Relaxed structures from a DFT study of the etch step (*Ge)2GeBr2 + HBr(g) → (*Ge)GeBr3 + *GeH (HBr breaking the Ge-Ge back bond; once the site has reacted with 1 Br2) on Ge(111), with one Br on each top Ge atom

They can include metastable forms and reference structures, such as a clean host or a free molecule. Learned potentials proposed many of the starting structures, and made any amorphous part.

A slab (Br9Ge54H9), relaxed in r2SCAN+rVV10 with the first 27 atoms held:
72
Lattice="11.9997 0 0 -5.9999 10.3921 0 0 0 27.5" pbc="T T F"
H 0 0 6
H 4 0 6
H 8 0 6
H -2 3.464 6
H 2 3.464 6
H 6 3.464 6
H -4 6.928 6
H 0 6.928 6
H 4 6.928 6
Ge 0 0 7.541
Ge 4 0 7.541
Ge 8 0 7.541
Ge -2 3.464 7.541
Ge 2 3.464 7.541
Ge 6 3.464 7.541
Ge -4 6.928 7.541
Ge 0 6.928 7.541
Ge 4 6.928 7.541
Ge 0 2.309 8.358
Ge 4 2.309 8.358
Ge 8 2.309 8.358
Ge -2 5.773 8.358
Ge 2 5.773 8.358
Ge 6 5.773 8.358
Ge -4 9.237 8.358
Ge 0 9.237 8.358
Ge 4 9.237 8.358
Ge 0.003 2.308 10.794
Ge 4.003 2.308 10.795
Ge 8.003 2.308 10.794
Ge -1.997 5.772 10.795
Ge 2.003 5.772 10.794
Ge 6.003 5.772 10.794
Ge -3.997 9.236 10.794
Ge 0.003 9.236 10.794
Ge 4.003 9.236 10.794
Ge 2.004 1.152 11.615
Ge 6.005 1.152 11.615
Ge 10.004 1.152 11.615
Ge 0.005 4.616 11.615
Ge 4.004 4.616 11.614
Ge 8.004 4.616 11.615
Ge -1.995 8.08 11.615
Ge 2.005 8.08 11.615
Ge 6.004 8.08 11.615
Ge 2.006 1.152 14.064
Ge 6.005 1.151 14.064
Ge 10.006 1.152 14.064
Ge 0.006 4.616 14.065
Ge 4.005 4.616 14.064
Ge 8.005 4.616 14.065
Ge -1.994 8.079 14.064
Ge 2.005 8.08 14.065
Ge 6.006 8.08 14.065
Ge -1.993 3.46 14.847
Ge 2.007 3.46 14.847
Ge 6.007 3.46 14.847
Ge -3.993 6.924 14.847
Ge 0.007 6.924 14.848
Ge 4.007 6.924 14.847
Ge -5.993 10.388 14.847
Ge -1.993 10.388 14.847
Ge 2.007 10.388 14.847
Br -1.987 3.457 17.155
Br 2.011 3.457 17.155
Br 6.014 3.457 17.155
Br -3.987 6.921 17.156
Br 0.012 6.921 17.156
Br 4.012 6.92 17.155
Br -5.987 10.385 17.155
Br -1.987 10.384 17.155
Br 2.013 10.384 17.155

A slab (Br11Ge54H9), relaxed in r2SCAN+rVV10 with the first 27 atoms held:
74
Lattice="11.9997 0 0 -5.9999 10.3921 0 0 0 27.5" pbc="T T F"
H 0 0 6
H 4 0 6
H 8 0 6
H -2 3.464 6
H 2 3.464 6
H 6 3.464 6
H -4 6.928 6
H 0 6.928 6
H 4 6.928 6
Ge 0 0 7.541
Ge 4 0 7.541
Ge 8 0 7.541
Ge -2 3.464 7.541
Ge 2 3.464 7.541
Ge 6 3.464 7.541
Ge -4 6.928 7.541
Ge 0 6.928 7.541
Ge 4 6.928 7.541
Ge 0 2.309 8.358
Ge 4 2.309 8.358
Ge 8 2.309 8.358
Ge -2 5.773 8.358
Ge 2 5.773 8.358
Ge 6 5.773 8.358
Ge -4 9.237 8.358
Ge 0 9.237 8.358
Ge 4 9.237 8.358
Ge 0.007 2.304 10.79
Ge 7.996 2.305 10.79
Ge 4.005 2.353 10.834
Ge -1.997 5.753 10.798
Ge 2.006 5.792 10.8
Ge 6.001 5.801 10.804
Ge -3.976 9.227 10.795
Ge -0.011 9.225 10.789
Ge 3.996 9.251 10.757
Ge 2.009 1.14 11.607
Ge 5.995 1.136 11.602
Ge 10.004 1.163 11.608
Ge 0.02 4.608 11.614
Ge 7.988 4.61 11.616
Ge -1.992 8.053 11.639
Ge 2.015 8.103 11.596
Ge 5.981 8.118 11.607
Ge 4.006 4.687 11.722
Ge 1.988 0.975 14.047
Ge 6.026 0.976 14.037
Ge 2.459 8.011 13.995
Ge 5.582 8.024 14.021
Ge 9.989 1.25 14.058
Ge 0.068 4.602 14.062
Ge 7.956 4.602 14.064
Ge -1.978 7.936 14.089
Ge 4.021 4.349 14.238
Ge 0.275 6.918 14.813
Ge 7.767 6.923 14.801
Ge 2.094 10.291 14.775
Ge 5.899 10.321 14.795
Ge 6.096 3.242 14.882
Ge 1.932 3.257 14.886
Ge -1.988 3.558 14.863
Ge -1.991 10.243 14.852
Br 4.066 5.974 16.005
Br 0.178 6.86 17.121
Br 7.836 6.901 17.11
Br 2.143 10.215 17.086
Br -5.974 10.379 17.143
Br 1.904 3.234 17.19
Br 6.171 3.167 17.183
Br -1.982 3.472 17.165
Br -1.983 10.271 17.156
Ge 4.841 8.298 19.006
Br 6.84 8.276 20.265
Br 3.65 9.912 20.257

A slab (Br11Ge54H9), relaxed in r2SCAN+rVV10 with the first 27 atoms held:
74
Lattice="11.9997 0 0 -5.9999 10.3921 0 0 0 27.5" pbc="T T F"
H 0 0 6
H 4 0 6
H 8 0 6
H -2 3.464 6
H 2 3.464 6
H 6 3.464 6
H -4 6.928 6
H 0 6.928 6
H 4 6.928 6
Ge 0 0 7.541
Ge 4 0 7.541
Ge 8 0 7.541
Ge -2 3.464 7.541
Ge 2 3.464 7.541
Ge 6 3.464 7.541
Ge -4 6.928 7.541
Ge 0 6.928 7.541
Ge 4 6.928 7.541
Ge 0 2.309 8.358
Ge 4 2.309 8.358
Ge 8 2.309 8.358
Ge -2 5.773 8.358
Ge 2 5.773 8.358
Ge 6 5.773 8.358
Ge -4 9.237 8.358
Ge 0 9.237 8.358
Ge 4 9.237 8.358
Ge 0.006 2.302 10.792
Ge 8 2.305 10.792
Ge 4.007 2.352 10.835
Ge -1.995 5.753 10.798
Ge 2.004 5.793 10.801
Ge 6.004 5.796 10.801
Ge -3.973 9.232 10.793
Ge -0.013 9.229 10.787
Ge 3.995 9.247 10.763
Ge 2.011 1.144 11.611
Ge 5.999 1.137 11.607
Ge 10.003 1.158 11.614
Ge 0.02 4.606 11.614
Ge 7.991 4.61 11.616
Ge -1.993 8.054 11.636
Ge 2.008 8.105 11.602
Ge 5.99 8.112 11.599
Ge 4.006 4.689 11.72
Ge 6.031 0.996 14.044
Ge 2.398 8.007 14.007
Ge 5.671 8.044 14.016
Ge 1.994 1 14.05
Ge 9.995 1.234 14.065
Ge 0.058 4.605 14.062
Ge 7.966 4.61 14.065
Ge -1.974 7.96 14.087
Ge 4.022 4.376 14.239
Ge 0.241 6.919 14.814
Ge 7.806 6.929 14.811
Ge 2.09 10.292 14.797
Ge 5.917 10.334 14.821
Ge 1.935 3.285 14.895
Ge 6.095 3.267 14.882
Ge -1.99 3.542 14.861
Ge -1.988 10.265 14.853
Br 4.087 6.038 16.039
Br 0.176 6.847 17.118
Br 7.874 6.858 17.12
Br 2.087 10.208 17.112
Br 5.972 10.282 17.131
Br 6.156 3.195 17.182
Br 1.913 3.266 17.197
Br -1.993 3.459 17.163
Br -1.985 10.283 17.159
Ge 4.481 6.813 19.031
Br 2.529 5.93 19.99
Br 6.108 5.527 20.137

A slab (Br9Ge54H9), relaxed in r2SCAN+rVV10 with the first 27 atoms held:
72
Lattice="11.9997 0 0 -5.9999 10.3921 0 0 0 25" pbc="T T F"
H 0 0 6
H 4 0 6
H 8 0 6
H -2 3.464 6
H 2 3.464 6
H 6 3.464 6
H -4 6.928 6
H 0 6.928 6
H 4 6.928 6
Ge 0 0 7.541
Ge 4 0 7.541
Ge 8 0 7.541
Ge -2 3.464 7.541
Ge 2 3.464 7.541
Ge 6 3.464 7.541
Ge -4 6.928 7.541
Ge 0 6.928 7.541
Ge 4 6.928 7.541
Ge 0 2.309 8.358
Ge 4 2.309 8.358
Ge 8 2.309 8.358
Ge -2 5.773 8.358
Ge 2 5.773 8.358
Ge 6 5.773 8.358
Ge -4 9.237 8.358
Ge 0 9.237 8.358
Ge 4 9.237 8.358
Ge 0.003 2.308 10.794
Ge 4.003 2.308 10.795
Ge 8.003 2.308 10.794
Ge -1.997 5.772 10.795
Ge 2.003 5.772 10.794
Ge 6.003 5.772 10.794
Ge -3.997 9.236 10.794
Ge 0.003 9.236 10.794
Ge 4.003 9.236 10.794
Ge 2.004 1.152 11.615
Ge 6.005 1.152 11.615
Ge 10.004 1.152 11.615
Ge 0.005 4.616 11.615
Ge 4.004 4.616 11.614
Ge 8.004 4.616 11.615
Ge -1.995 8.08 11.615
Ge 2.005 8.08 11.615
Ge 6.004 8.08 11.615
Ge 2.006 1.152 14.064
Ge 6.005 1.151 14.064
Ge 10.006 1.152 14.064
Ge 0.006 4.616 14.065
Ge 4.005 4.616 14.064
Ge 8.005 4.616 14.065
Ge -1.994 8.079 14.064
Ge 2.005 8.08 14.065
Ge 6.006 8.08 14.065
Ge -1.993 3.46 14.847
Ge 2.007 3.46 14.847
Ge 6.007 3.46 14.847
Ge -3.993 6.924 14.847
Ge 0.007 6.924 14.848
Ge 4.007 6.924 14.847
Ge -5.993 10.388 14.847
Ge -1.993 10.388 14.847
Ge 2.007 10.389 14.847
Br -1.987 3.457 17.155
Br 2.011 3.457 17.155
Br 6.014 3.457 17.155
Br -3.987 6.921 17.156
Br 0.012 6.921 17.156
Br 4.012 6.92 17.155
Br -5.987 10.385 17.155
Br -1.987 10.384 17.155
Br 2.012 10.384 17.155

A slab (Br11Ge54H9), relaxed in r2SCAN+rVV10 with the first 27 atoms held:
74
Lattice="11.9997 0 0 -5.9999 10.3921 0 0 0 25" pbc="T T F"
H 0 0 6
H 4 0 6
H 8 0 6
H -2 3.464 6
H 2 3.464 6
H 6 3.464 6
H -4 6.928 6
H 0 6.928 6
H 4 6.928 6
Ge 0 0 7.541
Ge 4 0 7.541
Ge 8 0 7.541
Ge -2 3.464 7.541
Ge 2 3.464 7.541
Ge 6 3.464 7.541
Ge -4 6.928 7.541
Ge 0 6.928 7.541
Ge 4 6.928 7.541
Ge 0 2.309 8.358
Ge 4 2.309 8.358
Ge 8 2.309 8.358
Ge -2 5.773 8.358
Ge 2 5.773 8.358
Ge 6 5.773 8.358
Ge -4 9.237 8.358
Ge 0 9.237 8.358
Ge 4 9.237 8.358
Ge 4.001 2.192 10.72
Ge 0 2.339 10.79
Ge 8.006 2.339 10.79
Ge -1.998 5.792 10.801
Ge 2.029 5.801 10.816
Ge 5.973 5.798 10.817
Ge -4.034 9.204 10.804
Ge 0.035 9.209 10.804
Ge 4.001 9.224 10.831
Ge 4.003 4.455 11.484
Ge 1.988 1.131 11.557
Ge 6.02 1.137 11.557
Ge 10.005 1.173 11.579
Ge 0.022 4.654 11.606
Ge 7.985 4.653 11.607
Ge -1.997 8.103 11.619
Ge 2.004 8.112 11.784
Ge 5.997 8.106 11.784
Br 3.984 6.529 13.638
Ge 2.047 1.233 13.983
Ge 5.967 1.232 13.984
Ge 10.012 1.357 14.01
Ge 4.013 4.177 13.957
Ge 0.024 4.774 14.06
Ge 8 4.765 14.06
Ge -1.996 8.129 14.078
Ge 2.049 8.295 14.379
Ge 5.956 8.281 14.375
Ge 4.007 0.052 14.831
Ge 0.023 0.249 14.799
Ge 7.998 0.262 14.799
Ge -1.985 3.642 14.843
Ge 1.908 3.47 14.889
Ge 6.116 3.468 14.889
Ge -4.022 7.046 14.951
Ge 0.034 7.054 14.953
Ge 4 8.051 16.47
Br 4.014 5.737 16.855
Br 0.038 0.211 17.106
Br 7.978 0.217 17.107
Br -1.991 3.538 17.148
Br -1.992 10.37 17.137
Br 1.856 3.231 17.175
Br 6.16 3.228 17.175
Br 0.012 6.901 17.259
Br 8.004 6.899 17.257
Br 4.009 8.425 18.826

A slab (Br11Ge54H9), relaxed in r2SCAN+rVV10 with the first 27 atoms held:
74
Lattice="11.9997 0 0 -5.9999 10.3921 0 0 0 30" pbc="T T F"
H 0 0 6
H 4 0 6
H 8 0 6
H -2 3.464 6
H 2 3.464 6
H 6 3.464 6
H -4 6.928 6
H 0 6.928 6
H 4 6.928 6
Ge 0 0 7.541
Ge 4 0 7.541
Ge 8 0 7.541
Ge -2 3.464 7.541
Ge 2 3.464 7.541
Ge 6 3.464 7.541
Ge -4 6.928 7.541
Ge 0 6.928 7.541
Ge 4 6.928 7.541
Ge 0 2.309 8.358
Ge 4 2.309 8.358
Ge 8 2.309 8.358
Ge -2 5.773 8.358
Ge 2 5.773 8.358
Ge 6 5.773 8.358
Ge -4 9.237 8.358
Ge 0 9.237 8.358
Ge 4 9.237 8.358
Ge 4.002 2.192 10.72
Ge 0 2.339 10.79
Ge 8.005 2.338 10.79
Ge -1.999 5.792 10.801
Ge 2.029 5.8 10.817
Ge 5.973 5.798 10.817
Ge -4.031 9.205 10.803
Ge 0.037 9.206 10.804
Ge 4.002 9.224 10.83
Ge 4.003 4.455 11.486
Ge 1.987 1.133 11.558
Ge 6.02 1.134 11.557
Ge 10.004 1.173 11.58
Ge 0.021 4.654 11.607
Ge 7.985 4.653 11.607
Ge -1.996 8.103 11.62
Ge 2.008 8.108 11.785
Ge 6 8.108 11.78
Br 4.006 6.528 13.64
Ge 2.046 1.236 13.985
Ge 5.964 1.23 13.985
Ge 10.006 1.358 14.01
Ge 4.007 4.176 13.96
Ge 0.017 4.775 14.06
Ge 7.994 4.765 14.06
Ge -1.999 8.127 14.078
Ge 2.052 8.288 14.371
Ge 5.959 8.286 14.368
Ge 4.005 0.051 14.832
Ge 0.019 0.253 14.8
Ge 7.995 0.255 14.796
Ge -1.991 3.641 14.844
Ge 1.901 3.474 14.89
Ge 6.111 3.465 14.888
Ge -4.024 7.046 14.949
Ge 0.033 7.056 14.951
Ge 4.004 8.054 16.489
Br 4.023 5.738 16.864
Br 0.035 0.211 17.108
Br 7.98 0.21 17.105
Br -1.993 3.538 17.148
Br -1.994 10.371 17.137
Br 1.853 3.234 17.176
Br 6.161 3.221 17.174
Br 0.013 6.903 17.257
Br 8.002 6.901 17.256
Br 4.002 8.427 18.844

A slab (Br12Ge54H10), relaxed in r2SCAN+rVV10 with the first 27 atoms held:
76
Lattice="11.9997 0 0 -5.9999 10.3921 0 0 0 30" pbc="T T F"
H 0 0 6
H 4 0 6
H 8 0 6
H -2 3.464 6
H 2 3.464 6
H 6 3.464 6
H -4 6.928 6
H 0 6.928 6
H 4 6.928 6
Ge 0 0 7.541
Ge 4 0 7.541
Ge 8 0 7.541
Ge -2 3.464 7.541
Ge 2 3.464 7.541
Ge 6 3.464 7.541
Ge -4 6.928 7.541
Ge 0 6.928 7.541
Ge 4 6.928 7.541
Ge 0 2.309 8.358
Ge 4 2.309 8.358
Ge 8 2.309 8.358
Ge -2 5.773 8.358
Ge 2 5.773 8.358
Ge 6 5.773 8.358
Ge -4 9.237 8.358
Ge 0 9.237 8.358
Ge 4 9.237 8.358
Ge 0.021 2.263 10.787
Ge 4.037 2.289 10.782
Ge 7.98 2.365 10.787
Ge 1.98 5.719 10.781
Ge -2.008 5.766 10.805
Ge -4 9.24 10.785
Ge -0.031 9.214 10.8
Ge 4.018 9.254 10.757
Ge 6.02 5.916 10.897
Ge 9.959 1.165 11.528
Ge 4.032 4.613 11.541
Ge 2.017 8.05 11.488
Ge 2.055 1.137 11.623
Ge 6.04 1.135 11.612
Ge -0.02 4.567 11.608
Ge 7.99 4.655 11.691
Ge -2.024 8.056 11.677
Ge 5.993 8.296 11.838
Ge 10.141 0.877 13.921
Ge 3.88 4.181 13.931
Ge 1.755 7.975 13.891
Ge 1.89 0.776 14.057
Ge 6.03 1.024 14.065
Ge -0.055 4.446 14.056
Ge 8.03 4.601 14.168
Ge -2.115 7.926 14.159
Ge 5.968 9.547 14.178
Ge 1.84 3.112 14.824
Ge 10.001 3.187 14.827
Ge 6.038 3.367 14.84
Br 3.684 6.532 14.798
Ge 2.109 10.238 14.78
Ge -0.084 6.734 14.892
Ge -1.953 10.251 14.853
Ge 7.942 6.856 15.314
Ge 5.906 8.203 16.321
Br 10.26 2.997 17.116
Br 2.119 3.312 17.11
Br 0.586 6.846 17.102
Br 2.432 10.093 17.063
Br -1.475 10.383 17.124
Br 6.096 3.626 17.158
Br -2.955 6.433 17.329
Br -4.986 10.044 17.349
Ge 4.147 6.487 18.65
H 4.243 3.127 19.303
Br 6.154 6.937 19.816
Br 2.612 7.709 19.998
Br 3.675 3.956 20.317

A slab (Br12Ge54H10), relaxed in r2SCAN+rVV10 with the first 27 atoms held:
76
Lattice="11.9997 0 0 -5.9999 10.3921 0 0 0 30" pbc="T T F"
H 0 0 6
H 4 0 6
H 8 0 6
H -2 3.464 6
H 2 3.464 6
H 6 3.464 6
H -4 6.928 6
H 0 6.928 6
H 4 6.928 6
Ge 0 0 7.541
Ge 4 0 7.541
Ge 8 0 7.541
Ge -2 3.464 7.541
Ge 2 3.464 7.541
Ge 6 3.464 7.541
Ge -4 6.928 7.541
Ge 0 6.928 7.541
Ge 4 6.928 7.541
Ge 0 2.309 8.358
Ge 4 2.309 8.358
Ge 8 2.309 8.358
Ge -2 5.773 8.358
Ge 2 5.773 8.358
Ge 6 5.773 8.358
Ge -4 9.237 8.358
Ge 0 9.237 8.358
Ge 4 9.237 8.358
Ge 0.005 2.306 10.796
Ge 4.002 2.325 10.807
Ge 8.014 2.303 10.793
Ge -1.987 5.764 10.792
Ge 2.024 5.769 10.796
Ge 6.017 5.764 10.772
Ge -4.013 9.228 10.808
Ge -0.003 9.239 10.789
Ge 4.016 9.219 10.796
Ge 10.009 1.136 11.617
Ge 2.006 1.151 11.631
Ge 6 1.161 11.607
Ge 0.02 4.62 11.616
Ge 8.018 4.608 11.615
Ge -2.005 8.08 11.607
Ge 1.994 8.086 11.601
Ge 4.035 4.644 11.659
Ge 5.995 8.04 11.659
Ge 1.858 8.165 14.03
Ge 10.022 1.096 14.065
Ge 1.967 1.173 14.082
Ge 5.944 1.215 14.05
Ge 0.062 4.629 14.065
Ge 8.109 4.556 14.064
Ge 4.202 4.983 14.099
Ge 5.786 7.726 14.099
Ge -2.08 8.101 14.05
H 3.079 7.46 14.628
Ge 7.947 0.063 14.835
Ge 6.034 3.53 14.825
Ge 2.158 3.619 14.831
Ge -0.081 6.942 14.835
Ge 7.96 6.866 14.824
Ge 5.944 10.178 14.832
Ge 3.968 0.019 14.851
Ge -1.894 3.403 14.854
Br 6.068 3.419 17.137
Br 2.052 3.495 17.14
Br -3.927 6.891 17.136
Br 0.052 6.929 17.142
Br 2.026 10.347 17.142
Br 5.999 10.33 17.141
Br -1.938 3.428 17.162
Br 4.153 6.84 17.18
Br -1.971 10.375 17.16
Ge 4.108 6.865 19.475
Br 2.24 7.956 20.19
Br 4.084 4.726 20.255
Br 5.959 7.937 20.256

A slab (Br12Ge54H10), relaxed in r2SCAN+rVV10 with the first 27 atoms held:
76
Lattice="11.9997 0 0 -5.9999 10.3921 0 0 0 30" pbc="T T F"
H 0 0 6
H 4 0 6
H 8 0 6
H -2 3.464 6
H 2 3.464 6
H 6 3.464 6
H -4 6.928 6
H 0 6.928 6
H 4 6.928 6
Ge 0 0 7.541
Ge 4 0 7.541
Ge 8 0 7.541
Ge -2 3.464 7.541
Ge 2 3.464 7.541
Ge 6 3.464 7.541
Ge -4 6.928 7.541
Ge 0 6.928 7.541
Ge 4 6.928 7.541
Ge 0 2.309 8.358
Ge 4 2.309 8.358
Ge 8 2.309 8.358
Ge -2 5.773 8.358
Ge 2 5.773 8.358
Ge 6 5.773 8.358
Ge -4 9.237 8.358
Ge 0 9.237 8.358
Ge 4 9.237 8.358
Ge -0.003 2.305 10.792
Ge 4.012 2.315 10.805
Ge 8.004 2.306 10.796
Ge -2.005 5.767 10.793
Ge 1.992 5.772 10.778
Ge 5.981 5.768 10.795
Ge -3.99 9.237 10.787
Ge 0.021 9.225 10.804
Ge 3.987 9.216 10.796
Ge 6.007 1.149 11.633
Ge 10.002 1.136 11.611
Ge 2.008 1.161 11.611
Ge -0.007 4.612 11.618
Ge 7.988 4.62 11.616
Ge -1.988 8.084 11.611
Ge 6.011 8.088 11.599
Ge 3.973 4.638 11.663
Ge 2.009 8.05 11.678
Ge 6.129 8.128 14.028
Ge 10.007 1.098 14.058
Ge 2.063 1.192 14.054
Ge 6.062 1.164 14.083
Ge -0.079 4.578 14.068
Ge 7.966 4.624 14.065
Ge 3.854 4.912 14.107
Ge 2.256 7.76 14.122
Ge -1.923 8.096 14.056
H 4.893 7.398 14.576
Ge 0.056 0.033 14.84
Ge 1.976 3.515 14.838
Ge 5.886 3.589 14.838
Ge -3.916 6.938 14.836
Ge 0.067 6.898 14.817
Ge 2.077 10.204 14.836
Ge 4.052 0.018 14.851
Ge 9.926 3.405 14.856
Br 1.958 3.428 17.148
Br 5.974 3.481 17.146
Br -0.033 6.897 17.134
Br 7.968 6.919 17.144
Br 2.029 10.344 17.143
Br 5.992 10.351 17.148
Br 9.966 3.428 17.164
Br 3.911 6.859 17.204
Br -1.996 10.382 17.159
Ge 3.963 6.875 19.496
Br 5.858 5.844 20.23
Br 3.941 9.027 20.244
Br 2.136 5.774 20.295
